Relaxed structures from a DFT study of an O vacancy near the interface of HfO2 on Ge(001)

They can include metastable forms and reference structures, such as a clean host or a free molecule. Learned potentials proposed many of the starting structures, and made any amorphous part.

A periodic cell (Ge88H4Hf37O86), relaxed in r2SCAN:
215
Lattice="11.3521 0 0 0 11.3521 0 -0.0988 -0.4446 27.7928" pbc="T T T"
Ge 11.018 8.824 0.406
Ge 0.217 2.266 0.482
Ge 3.305 4.903 0.459
Ge 5.762 7.933 0.532
Ge 5.122 3.161 0.615
Ge 8.063 5.527 0.625
Ge 8.66 11.333 0.622
Ge 2.594 11.309 0.656
Ge 1.387 4.061 1.749
Ge 9.766 7.061 1.667
Ge 7.019 9.779 1.696
Ge 4.159 1.341 1.9
Ge 4.084 6.82 1.884
Ge 1.228 9.845 2.009
Ge 9.97 1.344 2.104
Ge 6.858 4.057 2.083
Ge 11.268 5.592 3.074
Ge 8.433 8.432 3.24
Ge 5.623 11.215 3.189
Ge 2.717 2.703 3.345
Ge 2.714 8.354 3.261
Ge 8.439 2.735 3.391
Ge 5.548 5.589 3.446
Ge 11.286 11.232 3.522
Ge 7.02 1.241 4.708
Ge 9.897 4.239 4.68
Ge 1.305 6.932 4.654
Ge 7.029 7.049 4.736
Ge 4.194 9.821 4.653
Ge 1.376 1.339 4.843
Ge 4.136 4.116 4.774
Ge 9.813 9.786 4.779
Ge 5.625 2.709 6.118
Ge 2.736 5.571 6.128
Ge 8.481 5.644 6.132
Ge 11.29 8.372 6.113
Ge 5.617 8.461 6.145
Ge 11.295 2.808 6.165
Ge 2.836 11.249 6.161
Ge 8.434 11.242 6.168
Ge 9.863 1.352 7.543
Ge 7.052 4.172 7.508
Ge 4.175 7.008 7.518
Ge 1.373 9.811 7.516
Ge 4.257 1.326 7.594
Ge 1.374 4.205 7.61
Ge 9.901 7.025 7.599
Ge 7.05 9.853 7.606
Ge 11.318 -0.088 8.916
Ge 5.627 5.605 8.923
Ge 5.682 -0.066 9.024
Ge 2.845 2.788 8.983
Ge 8.489 2.809 8.959
Ge -0.026 5.635 9.02
Ge 2.78 8.416 8.958
Ge 8.52 8.478 9.022
Ge 1.39 1.336 10.302
Ge 7.064 7.021 10.335
Ge 4.225 9.825 10.337
Ge 7.125 1.389 10.405
Ge 4.252 4.233 10.436
Ge 9.926 4.207 10.403
Ge 1.37 7.067 10.463
Ge 9.97 9.904 10.473
Ge 2.807 -0.081 11.681
Ge 0.04 2.763 11.747
Ge 5.651 8.423 11.747
Ge 5.712 2.795 11.819
Ge 8.509 5.676 11.776
Ge 8.614 0.065 11.863
Ge 2.775 5.634 11.862
Ge 0.032 8.509 11.979
Ge 4.174 1.357 13.066
Ge 7.058 9.987 13.059
Ge 7.27 4.12 13.216
Ge 4.217 7.054 13.24
Ge 1.343 4.195 13.252
Ge 9.9 7.049 13.336
Ge 1.552 9.979 13.336
Ge 10.088 1.454 13.357
Ge 5.539 -0.078 14.439
Ge 5.888 5.713 14.352
Ge 2.726 2.623 14.543
Ge 10.856 5.153 14.524
Ge 8.192 8.434 14.524
Ge 3.312 8.861 14.645
Ge 9.169 3.339 14.653
Ge 0.406 0.289 14.775
O 6.83 7.247 14.762
O 4.505 10.077 15.284
H 6.313 0.667 15.534
O 1.651 1.451 15.503
O 3.929 3.168 15.65
H -0.008 5.448 15.931
O 5.875 5.328 16.093
O 3.08 5.736 16.208
O 2.781 8.466 16.218
O 10.922 11.053 16.195
O 8.027 8.884 16.253
O 8.862 3.036 16.391
O 8.588 5.967 16.729
Hf 6.721 7.165 16.938
O 0.304 8.048 17.06
Hf 4.127 4.429 17.264
O 5.135 8.141 17.34
Hf 2.089 6.988 17.441
O 8.049 0.588 17.464
O 5.907 3.1 17.469
O 2.192 10.629 17.455
O 4.41 0.604 17.584
Hf 7.636 4.259 17.574
O 2.379 3.253 17.781
Hf 0.291 9.97 17.789
Hf 2.484 1.222 17.891
Hf 4.111 9.737 17.927
O 0.406 5.773 17.993
Hf 9.994 6.816 18.13
Hf 8.193 9.96 18.108
Hf 6.261 1.234 18.173
Hf 9.763 1.622 18.331
O 9.917 8.818 18.428
O 0.512 1.158 18.546
O 6.127 5.625 18.465
O 6.225 10.351 18.47
O 7.762 7.739 18.595
O 3.051 5.555 18.733
O 10.542 3.519 18.802
O 2.645 8.382 18.825
O 9.943 11.012 18.763
O 8.024 2.747 18.956
Hf 1.078 4.176 19.04
O 8.672 5.312 19.11
O 2.761 0.985 19.875
O 4.249 3.519 19.944
O 0.714 10.024 19.869
O 4.2 10.032 19.956
O 5.968 1.007 20.111
Hf 6.991 6.482 20.059
O 10.438 7.172 20.122
O 8.154 9.955 20.188
O 9.918 1.682 20.458
Hf 9.138 3.831 20.5
Hf 10.09 9.311 20.51
O 1.157 2.823 20.603
Hf 0.783 0.839 20.72
O 1.446 5.301 20.73
Hf 3.547 5.304 20.743
O 6.09 8.171 20.665
Hf 2.577 9.076 20.812
Hf 6.22 10.279 20.85
Hf 4.362 1.888 21.03
O 3.396 7.259 21.227
O 7.926 5.281 21.416
O 5.458 5.715 21.48
O 10.568 4.615 21.638
O 10.545 10.864 21.937
O 0.687 8.356 22.049
Hf 10.823 6.641 22.083
O 9.288 8.259 22.067
O 1.793 10.88 22.074
O 8.183 2.928 22.163
O 7.632 0.068 22.301
Hf 9.211 1.182 22.322
Hf 1.065 3.896 22.337
O 5.106 0.19 22.381
O 3.848 9.327 22.429
O 2.949 1.796 22.506
O 3.045 4.412 22.509
Hf 5.064 7.701 22.457
O 5.335 2.982 22.561
O -0.017 1.991 22.74
Hf 6.731 4.408 22.837
O 6.579 9.171 22.886
O 0.82 5.759 23.408
Hf 0.479 9.864 23.407
Hf 3.392 -0.091 23.48
O 6.754 6.623 23.476
O 9.571 6.425 23.669
Hf 8.269 8.162 23.811
Hf 6.459 -0.249 24.006
Hf 3.795 3.124 24
O 4.507 7.355 24.395
O 9.327 1.093 24.451
O 1.575 3.441 24.475
O 10.246 9.089 24.499
O 2.19 9.822 24.452
O 5.075 4.63 24.642
O 9.961 3.505 24.738
O 7.595 4.309 24.707
Hf 0.063 2.087 24.781
O 4.798 10.295 24.798
O 0.139 0.026 24.862
O 3.639 1.386 24.882
O 6.765 1.548 24.893
O 7.923 9.962 24.928
Hf 9.345 5.412 25.34
Hf 1.451 5.641 25.342
Hf 5.976 6.273 25.354
Hf 8.298 2.484 25.64
O 8.001 6.988 25.638
Hf 3.538 8.793 25.604
Hf 9.68 10.696 25.597
O 2.09 7.402 25.769
O 11.099 5.667 26.251
O 2.813 4.693 26.567
O 10.672 2.062 26.731
O 5.141 7.778 26.679
O 8.395 0.533 26.947
H 0.258 8.013 26.895
H 5.559 2.332 27.019
O 8.561 4.13 27.054
O 3.251 9.792 27.322
O 9.834 9.786 27.555
O 1.333 0.647 27.686
O 6.554 5.989 27.67

A periodic cell (Ge176H8Hf74O171, charge +2), relaxed in HSE06:
429
Lattice="11.3521 11.3521 0 -11.3521 11.3521 0 -0.0988 -0.4446 27.7928" pbc="T T T"
Ge -0.28 8.825 0.446
Ge 3.382 16.275 0.441
Ge 0.271 2.287 0.504
Ge -3.19 5.56 0.545
Ge -5.507 7.973 0.535
Ge -0.264 20.115 0.455
Ge 3.323 4.938 0.58
Ge 5.832 7.913 0.562
Ge -2.632 11.332 0.636
Ge 8.767 11.256 0.621
Ge 0.285 13.661 0.607
Ge 5.17 14.521 0.601
Ge -3.227 16.877 0.629
Ge -8.706 11.347 0.673
Ge 2.635 11.357 0.688
Ge -6.221 14.547 0.678
Ge -1.54 7.068 1.681
Ge -4.269 9.798 1.733
Ge 7.079 9.768 1.714
Ge -1.541 18.392 1.709
Ge 1.412 4.053 1.819
Ge 1.479 15.447 1.79
Ge -7.153 12.698 1.948
Ge 4.212 12.719 1.921
Ge 4.164 18.184 1.869
Ge 4.159 6.834 1.95
Ge 1.282 9.864 2.026
Ge 6.939 15.446 2.017
Ge 1.288 21.203 2.011
Ge -1.327 1.316 2.102
Ge -1.339 12.679 2.15
Ge -4.439 15.426 2.101
Ge -0.057 5.596 3.106
Ge -0.032 16.937 3.108
Ge -5.685 11.221 3.222
Ge 5.669 11.22 3.194
Ge -2.869 8.43 3.266
Ge 2.762 8.37 3.284
Ge 2.777 19.707 3.253
Ge -2.878 19.77 3.271
Ge -8.604 14.044 3.397
Ge -2.877 14.087 3.409
Ge 2.783 14.073 3.38
Ge 8.477 14.091 3.35
Ge 5.62 16.941 3.421
Ge 5.606 5.586 3.488
Ge -0.008 22.575 3.535
Ge -0.016 11.222 3.557
Ge -1.438 4.226 4.675
Ge 1.339 6.944 4.662
Ge -4.288 7.046 4.743
Ge -7.124 9.812 4.66
Ge 4.232 9.83 4.659
Ge -4.292 12.603 4.73
Ge 7.069 12.609 4.693
Ge -1.42 15.584 4.693
Ge 1.353 18.302 4.653
Ge 4.174 4.121 4.803
Ge 7.069 7.047 4.772
Ge -1.496 9.784 4.807
Ge 4.206 15.492 4.781
Ge -1.495 21.14 4.789
Ge -9.949 12.675 4.879
Ge 1.414 12.699 4.857
Ge -2.849 5.623 6.138
Ge 2.762 5.585 6.14
Ge -0.03 8.361 6.141
Ge -5.697 14.056 6.144
Ge 5.669 14.059 6.123
Ge 2.779 16.941 6.125
Ge -0.025 19.72 6.128
Ge -0.048 2.803 6.17
Ge -5.713 8.452 6.152
Ge 5.636 8.464 6.157
Ge -8.489 11.225 6.183
Ge -2.884 11.248 6.183
Ge 2.866 11.246 6.172
Ge 8.466 11.254 6.165
Ge -0.034 14.157 6.177
Ge -2.836 16.981 6.154
Ge -4.272 4.162 7.524
Ge -7.157 7.016 7.537
Ge 4.188 7.023 7.534
Ge 1.398 9.81 7.531
Ge -4.272 15.518 7.53
Ge 1.394 21.152 7.543
Ge -1.469 1.351 7.558
Ge 1.386 4.205 7.593
Ge -1.436 7.004 7.603
Ge -4.288 9.855 7.591
Ge 7.064 9.868 7.588
Ge -7.08 12.667 7.601
Ge -1.465 12.708 7.562
Ge 4.281 12.679 7.589
Ge 1.402 15.567 7.588
Ge -1.427 18.372 7.605
Ge -0.026 -0.099 8.936
Ge -5.717 5.588 8.927
Ge 5.635 5.601 8.922
Ge -0.022 11.256 8.928
Ge -2.848 2.795 8.986
Ge 2.841 2.781 8.967
Ge -0.009 5.613 9.023
Ge -8.554 8.415 8.998
Ge 2.797 8.427 8.994
Ge -2.839 8.467 9
Ge 8.518 8.483 8.999
Ge -5.656 11.273 9.023
Ge 5.687 11.277 9.023
Ge 2.853 14.144 8.962
Ge -2.843 14.155 8.994
Ge -0.002 16.971 9.016
Ge 1.401 1.337 10.303
Ge -4.292 7.015 10.318
Ge 7.054 7.041 10.31
Ge 1.401 12.704 10.284
Ge -1.392 4.181 10.417
Ge 4.234 4.229 10.414
Ge -7.104 9.838 10.365
Ge -1.409 9.888 10.444
Ge 4.231 9.852 10.376
Ge -4.238 12.727 10.412
Ge 7.116 12.719 10.407
Ge -1.391 15.555 10.423
Ge 4.246 15.569 10.431
Ge 1.368 7.054 10.459
Ge 9.942 9.895 10.466
Ge 1.372 18.394 10.466
Ge -2.825 5.68 11.733
Ge -8.514 11.313 11.699
Ge 2.807 11.333 11.702
Ge -2.829 17.069 11.729
Ge 0.044 2.709 11.789
Ge -5.705 8.394 11.76
Ge 5.646 8.411 11.763
Ge 0.057 14.077 11.78
Ge 5.695 14.124 11.813
Ge -5.664 14.155 11.8
Ge 2.775 5.622 11.863
Ge -0.002 8.5 11.936
Ge -2.773 11.38 11.859
Ge 8.568 11.386 11.88
Ge 2.767 16.953 11.873
Ge 0.006 19.84 11.943
Ge -4.058 4.1 13.126
Ge -4.287 9.92 13.08
Ge 7.035 9.949 13.103
Ge 4.194 12.727 13.149
Ge -7.172 12.762 13.139
Ge -4.102 15.518 13.117
Ge -7.136 7.002 13.249
Ge 4.189 7.053 13.246
Ge -9.835 9.968 13.238
Ge 1.471 10.003 13.243
Ge 1.345 4.182 13.26
Ge -1.447 7.025 13.309
Ge -1.326 12.771 13.341
Ge 1.368 15.508 13.293
Ge -1.459 18.399 13.333
Ge -1.307 1.388 13.372
Ge -5.425 5.654 14.318
Ge 5.903 5.731 14.338
Ge -5.837 11.215 14.411
Ge -0.515 5.127 14.504
Ge 5.45 11.158 14.484
Ge -2.27 14.692 14.542
Ge -0.535 16.461 14.466
Ge -2.218 3.322 14.592
Ge -3.142 8.366 14.555
Ge 8.207 8.42 14.577
Ge -8.166 8.796 14.588
Ge 3.121 8.831 14.579
Ge 2.649 2.607 14.654
O -4.557 7.227 14.742
Ge 2.693 13.916 14.686
O 6.775 7.297 14.78
Ge -11.011 11.497 14.76
Ge 0.304 11.573 14.775
O 4.273 10.046 15.243
O -6.99 10.072 15.215
O 1.507 1.398 15.466
H -5.036 11.877 15.549
O 1.537 12.736 15.486
H 6.207 11.822 15.641
H -0.074 5.421 15.927
O 2.184 8.32 15.917
H -0.099 16.701 15.896
O -5.45 5.184 16.037
O -7.87 14.28 16.145
O -5.462 16.626 16.058
O -0.334 22.066 16.135
O -8.801 8.504 16.175
O -0.43 10.987 16.234
O 3.589 14.128 16.176
O -2.706 14.41 16.246
O -2.629 3.047 16.3
O -3.266 8.807 16.279
O 8.062 8.865 16.308
O 3.095 16.979 16.332
O 3.109 5.775 16.444
O -2.875 5.99 16.749
O -2.889 17.34 16.683
Hf -4.815 7.113 16.878
Hf 6.58 7.196 16.918
O 0.032 19.241 16.958
O -6.41 8.139 17.134
O 5.05 8.351 17.255
Hf 1.926 7.061 17.443
O -7.012 11.996 17.355
Hf -3.881 15.576 17.424
Hf 1.909 18.258 17.365
Hf -3.806 4.222 17.472
O 0.013 8.209 17.483
Hf -7.32 9.893 17.513
O 2.291 10.693 17.495
O -9.226 10.752 17.46
O -3.289 11.851 17.465
Hf 3.97 4.471 17.61
O 8.092 11.865 17.593
O 5.822 14.434 17.605
O -5.611 14.462 17.558
Hf 4.029 15.763 17.557
O 4.487 11.948 17.722
Hf 2.55 12.713 17.737
Hf -8.931 12.791 17.656
O 0.298 5.819 17.791
O 0.335 16.977 17.768
Hf 0.377 21.09 17.829
Hf 0.38 10.124 17.927
Hf -5.13 12.535 17.994
O 2.176 3.458 18.12
Hf -3.263 9.837 18.137
O 2.24 14.692 18.128
Hf -1.439 18.012 18.084
Hf 4.189 9.886 18.155
Hf 8.253 9.851 18.195
O -5.276 10.347 18.18
Hf -1.527 6.86 18.254
Hf 6.362 12.617 18.304
O -5.569 5.671 18.4
O 5.837 5.771 18.407
Hf -1.653 12.9 18.427
O 0.524 1.311 18.529
Hf -1.548 1.552 18.505
O -3.862 7.748 18.528
O 0.533 12.434 18.533
O 7.686 7.747 18.561
O 10.043 10.823 18.578
O 6.284 10.364 18.676
O 2.58 8.492 18.815
O -1.476 10.873 18.784
O -0.882 14.815 18.831
O 1.951 19.705 18.803
O -0.911 3.557 18.921
O -3.351 14.035 18.893
O 2.848 17.028 18.876
O -1.312 19.863 18.916
O -3.072 5.285 19.038
O 2.801 5.787 18.951
O 8.038 14.049 18.974
O -3.036 16.566 18.968
Hf 0.854 4.484 19.236
Hf 0.898 15.684 19.229
O -1.768 8.613 19.254
O -7.429 9.953 19.549
O -8.496 12.585 19.722
O 2.846 12.449 19.829
O 0.802 10.194 19.932
O -10.65 10.28 19.93
O -5.623 12.363 19.891
O -7.133 15.231 19.906
Hf -4.6 6.446 19.986
O 4.215 15.021 20.022
O -1.012 17.348 20.009
Hf -4.467 17.815 19.975
O -1.01 6.141 20.063
O -3.67 10.279 20.123
O 4.206 9.977 20.222
O 5.943 12.417 20.232
O 8.246 10.111 20.262
Hf -2.206 15.336 20.419
O -1.241 1.427 20.521
Hf -2.241 4.073 20.489
O -1.39 12.904 20.5
O -5.37 8.209 20.601
Hf -5.69 10.281 20.586
Hf 1.03 1.029 20.655
O 1.19 3.045 20.714
O 6.162 8.213 20.675
Hf -8.935 9.108 20.687
Hf 2.405 9.131 20.746
Hf 0.957 12.203 20.695
O 1.162 14.229 20.7
Hf -1.195 20.913 20.678
Hf -1.845 9.947 20.828
Hf 3.407 5.552 20.891
Hf 6.315 10.368 20.918
Hf -6.939 13.52 20.864
Hf 3.416 16.772 20.871
O 1.314 5.58 21.01
O 1.319 16.75 20.97
Hf 4.333 13.352 21.051
O -3.555 5.371 21.394
O -3.481 16.676 21.356
O 3.271 18.722 21.355
O -6.01 5.83 21.488
O 5.41 5.806 21.47
O 3.463 7.546 21.574
O 0.558 19.731 21.81
O -0.88 4.5 21.914
O -0.851 15.702 21.906
O -2.009 19.434 21.859
Hf -0.443 6.66 21.974
O -1.966 8.319 21.951
O 0.817 8.352 22.027
O -7.228 9.561 21.998
O -9.505 10.859 22.019
Hf -0.499 17.818 21.953
O -3.118 2.955 22.05
O 2.088 10.823 22.059
O -0.508 11.015 22.06
O -3.192 14.3 22.089
O 10.496 10.801 22.273
O -5.98 11.635 22.291
Hf -6.237 7.743 22.438
O 7.682 11.519 22.359
Hf 9.323 12.615 22.414
O -8.201 13.118 22.357
Hf 0.932 3.968 22.533
O 3.02 4.418 22.522
Hf 5.325 7.623 22.483
O -3.055 11.213 22.451
O 5.074 11.401 22.466
Hf -1.905 12.796 22.481
O -6.019 14.449 22.508
Hf 1.055 15.2 22.505
O 2.99 13.239 22.597
O 5.356 14.372 22.629
O 3.048 15.857 22.649
Hf -4.535 15.738 22.835
O 0.224 1.929 22.867
Hf -4.53 4.397 22.901
O -4.678 9.093 22.943
O 6.644 9.172 22.877
O 0.1 13.34 22.93
Hf -7.848 11.242 23.31
Hf 0.607 9.863 23.397
Hf 0.555 21.122 23.416
O 0.754 5.827 23.534
O -1.746 6.458 23.546
O 6.812 6.542 23.453
O -4.572 6.6 23.459
O 0.788 17.123 23.482
O -1.76 17.692 23.599
Hf 3.471 11.449 23.678
Hf -2.92 19.438 23.747
Hf -2.989 8.125 23.782
Hf -4.694 11.022 23.841
Hf -7.624 14.51 23.924
Hf 6.597 11.117 24.069
Hf 3.872 14.629 24.086
O -8.937 9.655 24.169
O 2.423 9.774 24.306
O -6.776 7.465 24.379
O 4.66 7.463 24.385
O -0.993 9.088 24.427
O -1.032 20.291 24.448
O 1.705 3.623 24.532
O 9.568 12.355 24.481
O -3.481 4.151 24.591
O -1.845 12.423 24.619
O 1.595 14.827 24.6
O -6.493 10.457 24.682
O -8.563 12.718 24.72
O -3.767 15.644 24.721
O -6.354 15.974 24.692
O 5.277 16.025 24.69
O -1.064 3.452 24.753
O 4.872 10.367 24.841
O -4.442 12.845 24.751
O -1.396 14.782 24.773
Hf 0.587 1.849 24.874
O 8.035 9.887 24.879
O 7.034 12.847 24.94
O -3.334 9.888 24.978
O -11.036 11.126 24.964
O 0.319 11.324 24.956
O 3.711 12.9 25.01
Hf 0.158 13.392 24.989
Hf -1.818 5.341 25.188
Hf -1.961 16.708 25.31
Hf 1.493 5.703 25.433
Hf 6.027 6.239 25.378
Hf -5.29 6.388 25.369
Hf 1.479 17.052 25.381
O -3.256 6.927 25.549
Hf -7.745 8.854 25.61
Hf -1.584 10.62 25.607
Hf 9.779 10.596 25.59
O -3.305 18.309 25.561
Hf -2.708 2.445 25.657
Hf 3.643 8.816 25.667
Hf -3.008 13.767 25.708
O 2.19 7.471 25.773
O 2.165 18.82 25.791
O -0.226 5.775 26.296
O -0.239 17.029 26.256
O 2.915 16.115 26.542
O -0.524 2.017 26.685
O 2.785 4.792 26.725
O 5.186 7.74 26.71
O -6.125 7.877 26.684
H 0.317 8.033 26.934
O 8.575 11.793 26.936
O -0.606 13.529 26.868
O -2.654 4.17 26.99
O -2.894 11.884 26.963
H 5.577 13.662 27.007
O -2.767 15.489 27.042
H 0.359 19.28 26.972
H -5.808 13.727 27.064
O -8.076 9.925 27.243
O 3.273 9.888 27.297
O -4.704 6.056 27.629
O 9.905 9.685 27.559
O -1.469 9.779 27.577
O -9.905 12.09 27.723
O 1.385 12.065 27.743
O -4.721 17.351 27.666
